Relaxed crystal structures

BaHo2NiO5 (Immm), relaxed in r2SCAN:
{"group": "Immm", "cell": {"a": 3.756, "b": 5.729, "c": 11.245}, "sites": [["Ba", "2a", 0, 0, 0], ["Ho", "4j", 0.5, 0, 0.2973], ["Ni", "2c", 0.5, 0.5, 0], ["O", "2d", 0.5, 0, 0.5], ["O", "8l", 0, 0.2395, 0.3503]]}

BaHoMn2O6 (P4/mmm), relaxed in r2SCAN:
{"group": "P4/mmm", "cell": {"a": 3.853, "c": 7.683}, "sites": [["Ba", "1a", 0, 0, 0], ["Ho", "1b", 0, 0, 0.5], ["Mn", "2h", 0.5, 0.5, 0.2573], ["O", "1c", 0.5, 0.5, 0], ["O", "1d", 0.5, 0.5, 0.5], ["O", "4i", 0, 0.5, 0.2804]]}

BaHoCo2O5 (P4/mmm), relaxed in r2SCAN:
{"group": "P4/mmm", "cell": {"a": 3.872, "c": 7.42}, "sites": [["Ba", "1a", 0, 0, 0], ["Ho", "1b", 0, 0, 0.5], ["Co", "2h", 0.5, 0.5, 0.2522], ["O", "1c", 0.5, 0.5, 0], ["O", "4i", 0, 0.5, 0.3136]]}

BaHoNi2O6 (P4/mmm), relaxed in r2SCAN:
{"group": "P4/mmm", "cell": {"a": 3.787, "c": 7.629}, "sites": [["Ba", "1a", 0, 0, 0], ["Ho", "1b", 0, 0, 0.5], ["Ni", "2h", 0.5, 0.5, 0.2531], ["O", "1c", 0.5, 0.5, 0], ["O", "1d", 0.5, 0.5, 0.5], ["O", "4i", 0, 0.5, 0.287]]}

BaHoNi2O6 (R3), relaxed in r2SCAN:
{"group": "R3", "cell": {"a": 5.413, "c": 13.347}, "sites": [["Ba", "3a", 0, 0, 0], ["Ho", "3a", 0, 0, 0.5198], ["Ni", "3a", 0, 0, 0.2469], ["Ni", "3a", 0, 0, 0.7506], ["O", "9b", 0.4849, 0.0148, -0.0119], ["O", "9b", 0.5797, -0.0023, 0.4964]]}

BaHoFe2O5 (P4/mmm), relaxed in r2SCAN:
{"group": "P4/mmm", "cell": {"a": 3.903, "c": 7.434}, "sites": [["Ba", "1a", 0, 0, 0], ["Ho", "1b", 0, 0, 0.5], ["Fe", "2h", 0.5, 0.5, 0.2735], ["O", "1c", 0.5, 0.5, 0], ["O", "4i", 0, 0.5, 0.3123]]}

BaHoFe2O5 (P4/mmm), relaxed in PBEsol:
{"group": "P4/mmm", "cell": {"a": 3.85, "c": 7.393}, "sites": [["Ba", "1a", 0, 0, 0], ["Ho", "1b", 0, 0, 0.5], ["Fe", "2h", 0.5, 0.5, 0.266], ["O", "1c", 0.5, 0.5, 0], ["O", "4i", 0, 0.5, 0.3122]]}

BaHoNi2O5 (P4/mmm), relaxed in r2SCAN:
{"group": "P4/mmm", "cell": {"a": 3.835, "c": 7.427}, "sites": [["Ba", "1a", 0, 0, 0], ["Ho", "1b", 0, 0, 0.5], ["Ni", "2h", 0.5, 0.5, 0.2629], ["O", "1c", 0.5, 0.5, 0], ["O", "4i", 0, 0.5, 0.3118]]}

BaHoCo2O6 (R3), relaxed in PBEsol:
{"group": "R3", "cell": {"a": 5.367, "c": 13.184}, "sites": [["Ba", "3a", 0, 0, 0], ["Ho", "3a", 0, 0, 0.5185], ["Co", "3a", 0, 0, 0.2476], ["Co", "3a", 0, 0, 0.7487], ["O", "9b", 0.4803, 0.0116, -0.0102], ["O", "9b", 0.5776, -0.0033, 0.4964]]}

BaHoCu2O5 (P4/mmm), relaxed in r2SCAN:
{"group": "P4/mmm", "cell": {"a": 3.852, "c": 7.454}, "sites": [["Ba", "1a", 0, 0, 0], ["Ho", "1b", 0, 0, 0.5], ["Cu", "2h", 0.5, 0.5, 0.2692], ["O", "1c", 0.5, 0.5, 0], ["O", "4i", 0, 0.5, 0.3127]]}
